Relaxed structures from a DFT study of an O vacancy holding one H in amorphous InGaZnO4

They can include metastable forms and reference structures, such as a clean host or a free molecule. Learned potentials proposed many of the starting structures, and made any amorphous part.

A periodic cell (Ga24HIn24O95Zn24, charge -1), relaxed in HSE06:
168
Lattice="12.9591 0 0 0 12.9591 0 0 0 12.9591" pbc="T T T"
O 3.455 5.978 0.024
O 7.488 0.485 0.145
Zn 1.155 10.135 0.147
Ga 0.029 4.214 0.228
O 10.335 0.579 0.408
In 5.511 6.277 0.367
In 10.377 2.62 0.542
Zn 9.005 8.032 0.468
Zn 11.232 9.83 0.581
In 11.921 7.04 0.943
Zn 11.907 12.696 0.948
O 2.762 9.764 1.14
O 9.795 4.49 1.215
O 7.635 6.741 1.204
O 12.64 10.949 1.331
O 0.447 0.847 1.36
In 2.937 4.617 1.484
O 6.601 2.573 1.557
O 6.047 9.59 1.649
In 4.369 11.051 1.551
O 10.437 8.449 1.695
O 8.864 11.421 1.683
O 3.48 12.906 1.699
H 12.947 4.423 1.833
Ga 7.066 0.839 1.917
O 3.87 2.874 2.042
O 5.061 5.244 2.146
Zn 1.664 12.519 2.145
O 0.734 7.259 2.218
Ga 7.304 10.781 2.33
O 6.159 12.277 2.458
O 11.078 2.566 2.622
Ga 5.504 3.466 2.697
In 2.256 8.538 2.675
Ga 3.538 1.332 2.918
O 11.492 6.056 2.962
Ga 7.856 6.413 3.006
O 4.087 7.67 3.016
O 8.471 0.988 3.101
Zn 9.767 12.445 3.161
O 11.663 12.51 3.237
In 12.659 1.488 3.282
In 10.263 4.33 3.313
O 2.097 4.966 3.305
Ga 0.404 5.81 3.293
Ga 12.559 10.876 3.263
O 1.422 11.068 3.358
O 1.846 1.183 3.636
O 8.216 4.703 3.618
Zn 10.64 7.915 3.688
Ga 4.709 6.073 3.846
O 4.195 10.675 3.77
In 5.468 9.009 3.866
O 7.346 9.975 3.939
O 6.371 6.939 4.007
O 5.003 1.385 4.07
O 11.866 9.415 4.052
O 8.824 7.414 4.216
O 5.358 4.167 4.424
Zn 5.076 12.36 4.442
O 1.915 8.82 4.702
Ga 2.439 10.743 4.967
In 8.046 1.042 5.06
O 0.394 5.517 5.113
O 9.394 12.064 5.13
Zn 7.216 4.489 5.247
O 12.884 1.693 5.309
O 10.796 4.071 5.41
O 3.756 6.198 5.425
O 3.106 12.536 5.397
Ga 1.749 1.139 5.548
In 2.263 4.691 5.508
Zn 8.115 10.656 5.51
Ga 7.463 7.66 5.587
O 11.234 7.223 5.68
O 6.709 12.468 5.663
O 2.771 2.71 5.831
In 12.862 8.933 5.846
In 4.875 2.557 5.947
O 5.925 8.693 5.948
O 0.665 10.92 5.919
O 7.071 2.654 5.985
Ga 11.759 5.488 6.048
In 2.989 7.957 6.346
Zn 11.444 2.416 6.378
O 7.096 6.008 6.537
O 8.613 8.944 6.499
O 9.544 1.456 6.551
O 3.41 10.046 6.589
Ga 9.904 12.565 6.834
Ga 10.194 8.021 6.989
O 1.123 7.919 7.197
O 11.337 9.418 7.246
O 1.411 0.333 7.268
O 4.784 0.967 7.396
Ga 0.149 11.862 7.361
In 3.429 12.087 7.426
O 4.828 4.167 7.497
O 2.176 5.199 7.543
Ga 5.478 5.908 7.529
Ga 6.383 12.761 7.468
O 11.502 12.696 7.61
Zn 8.108 2.405 7.684
O 12.161 5.393 7.817
O 4.344 7.351 7.918
In 5.321 9.363 7.912
O 8.58 11.785 7.893
O 5.369 11.403 8.033
O 12.363 2.498 8.223
O 9.653 6.88 8.285
Zn 8.526 9.843 8.365
O 7.099 1.002 8.647
Ga 3.264 4.213 8.601
Zn 8.177 5.686 8.595
In 0.844 6.497 8.628
Zn 1.338 1.621 8.787
O 8.421 3.802 8.863
O 0.172 10.88 8.96
Ga 12.272 4.078 9.129
O 7.007 8.984 9.086
Zn 11.798 9.489 9.126
Zn 11.567 0.932 9.239
O 3.005 2.504 9.171
O 6.293 6.02 9.214
O 2.736 12.198 9.333
In 4.887 1.545 9.499
Zn 8.491 0.028 9.602
O 4.17 9.404 9.744
O 9.91 9.535 9.732
O 9.838 1.407 9.828
O 12.239 7.635 9.794
O 0.878 4.656 9.883
O 0.27 0.58 10.13
O 3.862 5.192 10.122
In 4.072 7.404 10.128
Ga 9.46 3.175 10.235
O 10.832 4.45 10.204
Ga 1.102 11.899 10.159
In 10.478 6.627 10.27
O 2.001 7.178 10.412
Zn 7.19 7.641 10.43
Zn 5.865 4.62 10.489
O 8.479 6.214 10.71
O 5.035 12.865 10.655
O 5.857 2.754 10.809
In 3.859 11.146 10.779
Ga 9.102 10.19 11.185
O 8.186 11.85 11.166
In 2.158 5.26 11.441
Zn 0.418 7.713 11.374
O 1.846 11.062 11.59
O 5.551 7.639 11.721
Zn 6.341 12.463 11.896
O 8.834 3.169 11.981
O 8.006 9.025 12.098
In 1.345 1.499 12.306
O 6.586 4.81 12.378
O 10.291 10.958 12.353
Zn 6.847 2.765 12.478
O 12.149 2.821 12.461
O 0.165 5.927 12.499
O 10.326 6.807 12.457
O 5.139 10.963 12.492
In 8.668 5.29 12.633
Zn 6.118 9.306 12.617
O 12.749 8.754 12.78
O 1.828 3.73 12.882
Ga 9.061 12.325 12.934

A periodic cell (Ga24HIn24O95Zn24, charge +1), relaxed in r2SCAN:
168
Lattice="12.9591 0 0 0 12.9591 0 0 0 12.9591" pbc="T T T"
Zn 1.177 10.109 0.15
O 7.588 0.469 0.176
O 10.409 0.606 0.303
O 3.272 5.747 0.321
In 10.151 2.612 0.427
In 5.29 6.167 0.393
Zn 11.254 9.771 0.51
Zn 8.771 8.297 0.829
In 12.034 6.936 0.949
Zn 11.867 12.593 0.936
O 0.474 0.799 1.081
O 7.719 6.767 1.208
O 2.743 9.807 1.21
O 9.508 4.321 1.314
O 12.644 10.895 1.318
O 6.54 2.57 1.517
O 3.546 -0.001 1.607
In 2.29 4.338 1.626
O 10.493 8.336 1.578
In 4.414 11.062 1.586
O 6.088 9.603 1.685
O 8.957 11.376 1.688
Ga 7.114 0.886 1.923
Zn 1.741 12.489 1.93
O 3.869 3.026 2.049
H 12.113 3.473 1.999
O 5.635 5.413 2.286
O 0.698 7.233 2.333
Ga 7.351 10.805 2.344
O 11.49 2.84 2.409
O 6.237 12.313 2.499
Ga 5.522 3.597 2.678
In 2.299 8.414 2.661
Ga 3.614 1.399 2.815
O 11.521 5.914 2.855
Ga 7.584 6.284 2.995
O 4.166 7.739 3.043
O 8.578 1.053 3.079
Ga 0.498 5.546 3.128
O 11.657 12.578 3.095
In 12.806 1.415 3.213
Ga 12.567 10.898 3.235
Zn 9.756 12.38 3.216
In 10.111 4.427 3.339
O 1.377 11.316 3.388
O 1.905 1.299 3.541
O 2.854 5.307 3.607
Zn 10.62 7.871 3.629
O 8.079 4.608 3.68
O 4.21 10.748 3.799
Ga 4.582 6.065 3.871
In 5.509 9.06 3.946
O 7.436 9.974 3.944
O 11.808 9.461 4.013
O 5.004 1.371 4.059
O 8.826 7.27 4.123
O 6.322 7.018 4.164
Zn 5.085 12.399 4.446
O 5.327 4.149 4.483
O 1.95 8.926 4.676
Ga 2.441 10.839 4.932
In 8.041 1.037 5.046
O 0.504 5.356 4.974
O 9.386 12.06 5.147
O 12.873 1.546 5.259
O 10.832 4.019 5.325
Zn 7.133 4.482 5.332
O 3.069 12.628 5.417
Ga 1.78 1.159 5.51
In 2.42 4.793 5.626
O 11.312 7.21 5.563
Ga 7.52 7.673 5.557
Zn 8.037 10.667 5.591
O 6.702 12.445 5.71
O 4.061 6.329 5.766
In 12.894 8.942 5.77
In 4.843 2.562 5.924
O 2.729 2.728 5.926
Ga 11.858 5.455 5.865
O 7.045 2.609 6.01
O 0.658 10.942 5.955
O 6.061 8.871 6.059
Zn 11.428 2.323 6.272
In 3.041 8.113 6.382
O 9.565 1.456 6.548
O 8.706 8.923 6.476
O 7.111 6.038 6.562
O 3.415 10.179 6.597
Ga 10.276 7.979 6.908
Ga 9.924 12.559 6.854
O 1.14 7.894 7.134
O 1.399 0.371 7.317
O 11.412 9.367 7.283
O 4.744 1.02 7.443
Ga 5.345 6.04 7.364
Ga 0.147 11.9 7.379
O 4.836 4.21 7.509
In 3.377 12.151 7.479
Ga 6.31 12.814 7.486
Zn 8.089 2.404 7.673
O 2.098 5.112 7.712
O 12.186 5.438 7.667
O 11.518 12.76 7.662
O 4.327 7.512 8.037
In 5.369 9.458 8.029
O 8.707 11.693 7.953
O 12.418 2.463 8.142
O 9.65 6.852 8.196
O 5.316 11.501 8.197
Zn 8.1 5.721 8.381
Zn 8.614 9.749 8.357
In 0.814 6.542 8.633
O 7.146 0.978 8.651
Zn 1.375 1.757 8.674
Ga 3.373 4.234 8.671
O 8.419 3.862 8.78
Ga 12.162 4.095 8.879
O 6.285 6.1 9.137
Zn 11.879 9.533 9.145
O 0.116 11.058 9.088
O 7.06 9.114 9.239
Zn 11.6 0.995 9.261
O 2.969 2.566 9.307
O 2.719 12.344 9.428
In 4.883 1.578 9.547
Zn 8.534 12.951 9.585
O 9.857 1.424 9.849
O 12.274 7.672 9.802
O 4.125 9.493 9.844
O 9.952 9.301 9.855
O 10.806 4.418 10.115
Ga 9.361 3.186 10.18
O 0.44 4.664 10.16
O 3.889 5.205 10.21
In 10.31 7.028 10.191
In 4.014 7.458 10.164
Ga 1.107 12.043 10.268
O 0.324 0.817 10.426
Zn 5.93 4.693 10.409
O 1.985 7.063 10.399
Zn 7.029 7.606 10.405
O 5.963 2.826 10.718
O 4.998 0.044 10.844
O 8.467 6.436 10.851
In 3.87 11.252 10.858
Ga 9.058 10.157 11.201
O 8.205 11.838 11.153
Zn 0.489 7.658 11.402
Ga 12.04 4.819 11.634
In 2.207 5.103 11.553
O 5.444 7.615 11.794
O 1.834 11.309 11.763
O 8.742 3.258 11.907
Zn 6.392 12.481 11.942
In 0.655 1.91 12.254
O 6.532 4.875 12.336
O 10.752 6.142 12.261
O 7.995 9.113 12.267
O 10.338 10.95 12.304
O 11.928 3.133 12.397
Zn 6.712 2.869 12.493
O 0.372 5.884 12.514
O 5.178 10.98 12.531
O 2.046 3.306 12.613
In 8.607 5.385 12.682
Zn 6.062 9.27 12.652
O 12.787 8.712 12.774
Ga 9.11 12.301 12.927

A periodic cell (Ga24HIn24O95Zn24, charge +1), relaxed in HSE06:
168
Lattice="12.9591 0 0 0 12.9591 0 0 0 12.9591" pbc="T T T"
Zn 1.187 10.099 0.149
O 7.562 0.464 0.186
O 10.387 0.608 0.335
O 3.271 5.718 0.293
In 10.174 2.611 0.399
In 5.275 6.129 0.359
Zn 11.283 9.765 0.504
Zn 8.786 8.286 0.82
In 12.054 6.931 0.945
Zn 11.865 12.594 0.937
O 0.47 0.795 1.071
O 7.764 6.746 1.217
O 2.728 9.81 1.245
O 9.523 4.287 1.307
O 12.653 10.897 1.324
O 6.518 2.576 1.521
In 2.281 4.334 1.605
O 10.515 8.325 1.562
In 4.397 11.056 1.597
O 3.539 12.949 1.624
O 6.068 9.622 1.698
O 8.925 11.392 1.709
Ga 7.101 0.898 1.93
Zn 1.734 12.497 1.949
O 3.845 3.018 2.041
H 12.163 3.465 2.001
O 5.603 5.426 2.261
O 0.711 7.233 2.327
O 11.534 2.841 2.405
Ga 7.32 10.824 2.359
O 6.219 12.332 2.503
Ga 5.489 3.616 2.654
In 2.29 8.421 2.687
Ga 3.603 1.398 2.819
O 11.538 5.904 2.836
Ga 7.619 6.321 3.006
O 8.55 1.06 3.101
Ga 0.517 5.546 3.117
O 4.145 7.762 3.094
O 11.654 12.58 3.09
In 12.804 1.403 3.225
Ga 12.565 10.902 3.237
Zn 9.748 12.404 3.218
In 10.144 4.416 3.316
O 1.362 11.33 3.412
O 1.894 1.293 3.539
O 2.866 5.301 3.609
Zn 10.63 7.883 3.625
O 8.136 4.663 3.688
O 4.205 10.755 3.809
Ga 4.581 6.076 3.865
In 5.493 9.071 3.97
O 11.818 9.469 4.027
O 7.391 10.007 3.964
O 4.973 1.372 4.072
O 6.324 7.02 4.147
O 8.815 7.342 4.123
Zn 5.1 12.402 4.441
O 5.336 4.146 4.461
O 1.935 8.933 4.687
Ga 2.431 10.842 4.944
O 0.514 5.351 4.96
In 8.04 1.043 5.062
O 9.403 12.065 5.155
O 12.88 1.538 5.259
O 10.857 4.018 5.301
Zn 7.134 4.481 5.299
O 3.054 12.627 5.434
Ga 1.786 1.162 5.513
In 2.426 4.797 5.615
O 11.306 7.201 5.561
Ga 7.505 7.68 5.557
Zn 8.095 10.656 5.581
O 6.711 12.476 5.715
O 4.054 6.34 5.768
In 12.894 8.954 5.785
In 4.843 2.567 5.917
O 2.737 2.737 5.909
Ga 11.874 5.454 5.85
O 7.041 2.616 6.005
O 0.655 10.939 5.98
O 6.039 8.842 6.067
Zn 11.437 2.325 6.269
In 3.039 8.116 6.385
O 9.561 1.457 6.542
O 7.107 6.039 6.545
O 8.701 8.916 6.49
O 3.398 10.171 6.596
Ga 10.272 7.962 6.904
Ga 9.927 12.57 6.862
O 1.143 7.888 7.127
O 1.402 0.377 7.327
O 11.409 9.34 7.287
Ga 5.346 6.047 7.354
Ga 0.15 11.916 7.387
O 4.74 1.034 7.457
O 4.829 4.223 7.494
In 3.376 12.14 7.476
Ga 6.291 12.829 7.48
Zn 8.072 2.4 7.675
O 2.094 5.11 7.698
O 12.193 5.437 7.654
O 11.524 12.778 7.654
O 4.332 7.511 8.043
In 5.377 9.449 8.036
O 8.746 11.682 7.967
O 5.312 11.487 8.144
O 12.418 2.475 8.153
O 9.646 6.856 8.21
Zn 8.106 5.703 8.343
Zn 8.621 9.743 8.375
O 7.156 0.961 8.642
In 0.814 6.542 8.618
Zn 1.373 1.763 8.677
Ga 3.373 4.241 8.655
O 8.436 3.854 8.776
Ga 12.164 4.108 8.875
O 6.305 6.083 9.126
Zn 11.87 9.532 9.145
O 0.095 11.073 9.094
O 7.058 9.103 9.235
Zn 11.608 0.999 9.264
O 2.972 2.576 9.297
O 2.717 12.314 9.417
In 4.856 1.569 9.559
Zn 8.543 12.944 9.586
O 12.262 7.661 9.794
O 4.142 9.489 9.848
O 9.866 1.421 9.858
O 9.949 9.305 9.887
O 10.814 4.412 10.112
Ga 9.375 3.183 10.175
O 0.439 4.678 10.153
O 3.881 5.211 10.196
In 10.304 7.034 10.197
In 3.998 7.464 10.159
Ga 1.111 12.036 10.264
O 0.339 0.81 10.443
Zn 5.921 4.681 10.398
O 1.982 7.06 10.38
Zn 7.02 7.584 10.392
O 5.935 2.815 10.718
O 5.003 0.012 10.811
O 8.485 6.478 10.907
In 3.862 11.238 10.857
Ga 9.059 10.165 11.229
O 8.212 11.844 11.169
Zn 0.473 7.629 11.388
In 2.204 5.094 11.534
Ga 12.047 4.815 11.628
O 1.839 11.283 11.744
O 5.426 7.604 11.795
O 8.754 3.258 11.9
Zn 6.379 12.458 11.945
In 0.662 1.905 12.26
O 6.547 4.872 12.324
O 10.772 6.13 12.26
O 7.988 9.147 12.301
O 10.328 10.956 12.339
O 11.939 3.121 12.373
Zn 6.716 2.866 12.484
O 0.379 5.875 12.509
O 5.149 10.971 12.537
O 2.042 3.302 12.587
In 8.619 5.372 12.693
Zn 6.051 9.264 12.665
O 12.804 8.702 12.766
Ga 9.092 12.305 12.95

A periodic cell (Ga24HIn24O95Zn24, charge +1), relaxed in r2SCAN:
168
Lattice="12.9591 0 0 0 12.9591 0 0 0 12.9591" pbc="T T T"
O 7.555 0.436 0.163
Zn 1.182 10.168 0.235
O 10.399 0.604 0.253
O 3.28 5.713 0.314
In 5.306 6.16 0.389
H 0.455 4.842 0.547
Zn 11.234 9.784 0.498
In 10.227 2.639 0.558
Zn 8.722 8.309 0.806
In 11.978 6.967 0.962
Zn 11.84 12.625 0.978
O 0.444 0.831 1.083
O 9.683 4.529 1.21
O 7.678 6.775 1.196
O 2.782 9.725 1.167
O 12.609 10.898 1.303
O 6.609 2.573 1.511
O 10.45 8.346 1.549
In 4.383 11.049 1.587
O 3.522 12.943 1.631
In 2.411 4.307 1.706
O 6.093 9.591 1.68
O 8.956 11.378 1.684
Ga 7.093 0.856 1.908
O 3.945 2.97 2.041
Zn 1.695 12.609 2.044
O 5.617 5.385 2.267
O 0.731 7.181 2.265
Ga 7.349 10.806 2.34
O 11.113 2.625 2.521
O 6.199 12.289 2.475
Ga 5.587 3.579 2.673
In 2.297 8.392 2.657
Ga 3.63 1.373 2.845
O 11.53 5.959 2.892
Ga 7.655 6.292 2.99
O 8.521 0.995 3.084
Ga 0.475 5.525 3.117
O 4.16 7.705 3.062
O 11.7 12.583 3.114
In 12.711 1.59 3.18
Ga 12.572 10.903 3.236
Zn 9.795 12.431 3.192
In 10.199 4.348 3.295
O 1.41 11.229 3.328
O 1.866 1.306 3.491
O 8.152 4.61 3.638
O 2.903 5.255 3.624
Zn 10.634 7.856 3.636
O 4.213 10.724 3.8
Ga 4.621 6.034 3.875
In 5.51 9.034 3.927
O 11.838 9.43 3.979
O 7.408 9.989 3.953
O 5.021 1.345 4.076
O 6.347 6.985 4.14
O 8.831 7.311 4.13
Zn 5.12 12.366 4.431
O 5.388 4.13 4.473
O 1.95 8.897 4.673
Ga 2.446 10.823 4.908
O 0.521 5.381 4.973
In 8.056 1.043 5.053
O 9.425 12.076 5.142
O 12.883 1.6 5.241
Zn 7.203 4.47 5.297
O 10.844 4.044 5.364
O 3.048 12.625 5.376
Ga 1.766 1.165 5.469
In 2.42 4.785 5.637
O 11.322 7.223 5.578
Ga 7.5 7.66 5.557
Zn 8.104 10.681 5.555
O 6.723 12.437 5.705
O 4.073 6.298 5.77
In 12.902 8.936 5.76
In 4.866 2.561 5.918
O 2.747 2.721 5.891
Ga 11.872 5.47 5.875
O 0.642 10.952 5.903
O 7.068 2.615 6.019
O 5.994 8.789 6.054
Zn 11.432 2.343 6.261
In 3.062 8.099 6.361
O 8.669 8.929 6.471
O 9.57 1.469 6.561
O 7.132 6.015 6.556
O 3.398 10.176 6.584
Ga 10.255 7.999 6.886
Ga 9.935 12.574 6.855
O 1.161 7.906 7.139
O 11.375 9.411 7.22
O 1.406 0.378 7.286
Ga 0.151 11.919 7.33
O 4.742 1.01 7.428
Ga 5.362 6.029 7.359
In 3.373 12.155 7.448
O 4.842 4.199 7.509
Ga 6.31 12.799 7.473
Zn 8.095 2.403 7.692
O 2.078 5.094 7.732
O 12.198 5.465 7.684
O 11.532 12.783 7.652
O 8.711 11.699 7.942
O 4.311 7.48 8.044
In 5.345 9.441 8.017
O 12.452 2.477 8.16
O 9.655 6.865 8.187
O 5.308 11.485 8.173
Zn 8.568 9.766 8.339
Zn 8.124 5.7 8.384
O 7.126 0.969 8.648
In 0.821 6.562 8.639
Zn 1.388 1.741 8.661
Ga 3.381 4.221 8.661
O 8.346 3.842 8.852
Ga 12.168 4.108 8.876
O 0.126 11.066 9.032
O 6.301 6.092 9.134
Zn 11.82 9.618 9.071
O 7.036 9.105 9.231
Zn 11.606 1.008 9.263
O 2.969 2.563 9.313
O 2.715 12.342 9.405
In 4.887 1.556 9.536
Zn 8.52 12.941 9.577
O 12.303 7.783 9.735
O 9.844 1.405 9.808
O 9.93 9.324 9.822
O 4.086 9.472 9.822
O 10.77 4.378 10.071
Ga 9.342 3.143 10.219
O 0.387 4.769 10.215
O 3.879 5.211 10.195
In 10.33 7.101 10.163
In 4.004 7.445 10.168
Ga 1.101 12.032 10.237
O 0.331 0.802 10.414
Zn 5.955 4.665 10.379
Zn 7.029 7.599 10.409
O 1.952 7.055 10.495
O 5.939 2.809 10.729
O 4.978 0.02 10.831
In 3.85 11.231 10.84
O 8.501 6.463 10.862
O 8.177 11.833 11.133
Ga 9.017 10.155 11.179
Zn 0.535 8.015 11.253
In 2.236 5.063 11.549
Ga 11.947 4.768 11.586
O 1.798 11.207 11.698
O 5.432 7.604 11.786
Zn 6.366 12.453 11.936
O 8.766 3.223 11.963
O 10.907 6.26 12.114
In 0.641 1.889 12.249
O 7.954 9.096 12.226
O 11.891 3.07 12.299
O 6.531 4.864 12.31
O 10.303 10.924 12.277
Zn 6.75 2.843 12.479
O 5.14 10.963 12.525
O 2.025 3.297 12.631
In 8.583 5.383 12.652
Zn 6.028 9.261 12.654
O 0.32 5.532 12.827
O 12.809 8.679 12.799
Ga 9.105 12.304 12.911

A periodic cell (Ga24HIn24O95Zn24, charge +1), relaxed in HSE06:
168
Lattice="12.9591 0 0 0 12.9591 0 0 0 12.9591" pbc="T T T"
O 7.53 0.437 0.169
Zn 1.193 10.158 0.229
O 10.379 0.608 0.278
O 3.276 5.695 0.291
In 5.288 6.129 0.362
In 10.252 2.642 0.543
H 0.469 4.841 0.543
Zn 11.263 9.78 0.489
Zn 8.741 8.289 0.791
In 12.003 6.969 0.952
Zn 11.836 12.627 0.977
O 0.438 0.83 1.074
O 9.695 4.513 1.191
O 7.708 6.758 1.204
O 2.768 9.733 1.208
O 12.62 10.901 1.306
O 6.587 2.576 1.515
O 10.474 8.335 1.528
In 4.369 11.047 1.598
O 3.515 12.936 1.647
In 2.409 4.316 1.702
O 6.069 9.612 1.693
O 8.922 11.397 1.697
Ga 7.087 0.868 1.915
O 3.922 2.967 2.034
Zn 1.687 12.616 2.055
O 5.583 5.396 2.246
O 0.741 7.185 2.266
Ga 7.321 10.822 2.349
O 11.14 2.632 2.506
O 6.186 12.309 2.482
Ga 5.556 3.595 2.653
In 2.293 8.393 2.682
Ga 3.616 1.377 2.846
O 11.543 5.954 2.872
Ga 7.686 6.323 3.001
O 8.5 1.007 3.105
Ga 0.483 5.523 3.103
O 4.146 7.728 3.114
O 11.69 12.582 3.106
In 12.705 1.577 3.188
Ga 12.568 10.907 3.234
Zn 9.781 12.445 3.195
In 10.223 4.345 3.275
O 1.392 11.253 3.356
O 1.853 1.312 3.491
O 8.2 4.653 3.643
O 2.922 5.251 3.627
Zn 10.65 7.86 3.631
O 4.209 10.732 3.809
Ga 4.624 6.046 3.873
In 5.499 9.048 3.949
O 11.846 9.438 3.993
O 7.377 10.013 3.963
O 4.987 1.349 4.088
O 6.353 6.989 4.127
O 8.828 7.363 4.129
Zn 5.128 12.373 4.426
O 5.398 4.128 4.456
O 1.938 8.905 4.681
Ga 2.436 10.826 4.918
O 0.532 5.372 4.956
In 8.052 1.042 5.067
O 9.429 12.074 5.148
O 12.886 1.589 5.237
O 10.869 4.042 5.342
Zn 7.204 4.466 5.271
O 3.032 12.625 5.393
Ga 1.769 1.171 5.471
Zn 8.142 10.66 5.547
In 2.428 4.79 5.626
O 11.323 7.211 5.579
Ga 7.493 7.664 5.556
O 6.725 12.463 5.709
O 4.069 6.311 5.774
In 12.902 8.948 5.772
In 4.864 2.565 5.911
O 2.753 2.731 5.878
Ga 11.889 5.465 5.861
O 0.646 10.944 5.937
O 7.062 2.618 6.014
O 5.993 8.78 6.059
Zn 11.437 2.342 6.258
In 3.059 8.103 6.363
O 7.13 6.016 6.543
O 8.674 8.915 6.483
O 9.563 1.464 6.553
O 3.387 10.168 6.582
Ga 10.258 7.978 6.888
Ga 9.935 12.577 6.858
O 1.163 7.896 7.129
O 11.374 9.386 7.222
O 1.409 0.385 7.295
Ga 0.153 11.934 7.341
O 4.735 1.021 7.44
Ga 5.365 6.035 7.353
In 3.369 12.145 7.444
O 4.837 4.211 7.496
Ga 6.288 12.813 7.466
O 11.536 12.799 7.637
Zn 8.08 2.394 7.694
O 2.081 5.098 7.717
O 12.208 5.456 7.672
O 4.321 7.482 8.049
In 5.354 9.434 8.024
O 8.748 11.683 7.955
O 5.301 11.473 8.126
O 12.452 2.485 8.171
O 9.655 6.867 8.208
Zn 8.132 5.681 8.353
Zn 8.577 9.754 8.353
O 7.134 0.95 8.639
Ga 3.381 4.227 8.645
In 0.82 6.559 8.622
Zn 1.384 1.748 8.667
O 8.373 3.833 8.845
Ga 12.169 4.116 8.876
O 0.097 11.089 9.046
O 6.322 6.076 9.126
Zn 11.813 9.619 9.069
O 7.035 9.092 9.228
Zn 11.612 1.007 9.264
O 2.974 2.571 9.301
O 2.711 12.31 9.394
In 4.862 1.546 9.546
Zn 8.528 12.93 9.574
O 12.297 7.776 9.716
O 9.851 1.397 9.819
O 4.104 9.467 9.829
O 9.928 9.325 9.855
O 10.781 4.365 10.076
Ga 9.355 3.135 10.218
O 0.391 4.773 10.208
O 3.873 5.215 10.181
In 10.326 7.112 10.177
In 3.991 7.448 10.165
Ga 1.104 12.031 10.239
O 0.345 0.8 10.433
Zn 5.941 4.653 10.372
Zn 7.025 7.578 10.402
O 1.952 7.046 10.476
O 5.92 2.795 10.721
In 3.841 11.218 10.839
O 4.981 12.95 10.801
O 8.518 6.498 10.927
O 8.181 11.837 11.149
Zn 0.516 7.987 11.233
Ga 9.018 10.163 11.207
In 2.238 5.052 11.534
Ga 11.961 4.77 11.58
O 1.805 11.194 11.686
O 5.416 7.592 11.788
Zn 6.352 12.432 11.938
O 8.771 3.218 11.957
O 10.957 6.278 12.093
In 0.646 1.893 12.257
O 11.904 3.071 12.29
O 6.529 4.852 12.304
O 7.946 9.126 12.256
O 10.294 10.931 12.308
Zn 6.755 2.826 12.467
O 5.112 10.957 12.531
O 2.028 3.293 12.603
In 8.566 5.36 12.666
Zn 6.016 9.257 12.667
O 0.332 5.525 12.825
O 12.832 8.673 12.789
Ga 9.087 12.312 12.928
